Relaxed point defects in Mn3AlN (Pm-3m)

Each is one defect in a periodic cell, named by the atoms that it adds and removes. Nearby atoms may have rearranged, and its site needn't be the most stable one. Unless it was free, the lattice is the bulk crystal's, which may come from another functional.

One N vacancy (Al16Mn48N15, net moment 0.2 μB), relaxed in r2SCAN+rVV10:
79
Lattice="-7.8749 0 -7.7743 0 -7.8749 -7.7743 -15.7498 -15.7498 -15.5487" pbc="T T T"
Mn -21.656 -21.656 -27.33
Al -19.704 -23.608 -27.221
Al -23.608 -19.704 -27.221
Al -19.704 -19.704 -27.221
Mn -19.699 -21.656 -25.307
Mn -21.656 -19.699 -25.307
N -17.723 -21.656 -25.247
N -21.656 -17.723 -25.247
N -17.719 -17.719 -25.247
Mn -17.743 -21.656 -23.355
Mn -21.656 -17.743 -23.355
Mn -17.719 -17.719 -23.359
Al -15.747 -15.747 -23.309
Mn -15.697 -21.656 -21.458
Mn -21.656 -15.697 -21.458
Mn -17.707 -19.692 -21.401
Mn -19.692 -17.707 -21.401
N -17.719 -17.719 -21.365
Mn -15.745 -17.73 -21.401
N -13.781 -17.708 -21.36
Mn -13.781 -15.75 -21.372
Mn -17.73 -15.745 -21.401
N -17.708 -13.781 -21.36
Mn -15.75 -13.781 -21.372
N -13.781 -13.781 -21.347
Mn -17.719 -17.719 -19.476
Mn -13.781 -17.728 -19.473
Mn -17.728 -13.781 -19.473
Mn -13.781 -13.781 -19.458
Al -15.752 -15.752 -19.425
Al -11.81 -15.752 -19.425
Al -15.752 -11.81 -19.425
Al -11.81 -11.81 -19.425
Mn -15.748 -17.719 -17.517
Mn -11.814 -17.719 -17.517
Mn -13.781 -15.752 -17.494
Mn -17.719 -15.748 -17.517
Mn -15.752 -13.781 -17.494
N -13.781 -13.781 -17.471
Mn -11.811 -13.781 -17.494
N -9.839 -13.781 -17.472
Mn -17.719 -11.814 -17.517
Mn -13.781 -11.811 -17.494
N -13.781 -9.839 -17.472
N -9.844 -9.844 -17.473
Mn -13.781 -13.781 -15.566
Mn -9.819 -13.781 -15.581
Mn -13.781 -9.819 -15.581
Mn -9.844 -9.844 -15.585
Al -15.725 -15.725 -15.527
Al -11.837 -15.725 -15.527
Al -15.725 -11.837 -15.527
Al -11.837 -11.837 -15.527
Al -7.872 -11.815 -15.535
Al -11.815 -7.872 -15.535
Mn -11.865 -13.781 -13.683
Mn -13.781 -11.865 -13.683
Mn -9.855 -11.817 -13.627
Mn -5.906 -11.812 -13.598
Mn -11.817 -9.855 -13.627
N -5.906 -9.854 -13.586
N -9.844 -9.844 -13.59
Mn -7.87 -9.832 -13.627
Mn -9.832 -7.87 -13.627
Mn -11.812 -5.906 -13.598
N -9.854 -5.906 -13.586
Mn -9.844 -9.844 -11.702
Mn -5.906 -9.835 -11.698
Al -7.859 -7.859 -11.672
Mn -9.835 -5.906 -11.698
Mn -5.906 -7.863 -9.758
Mn -7.863 -5.906 -9.758
Mn -7.873 -9.843 -9.743
Mn -3.939 -9.843 -9.743
Mn -9.843 -7.873 -9.743
N -5.906 -5.906 -9.673
Mn -9.843 -3.939 -9.743
Mn -5.906 -5.906 -7.796
Al -3.94 -3.94 -7.76
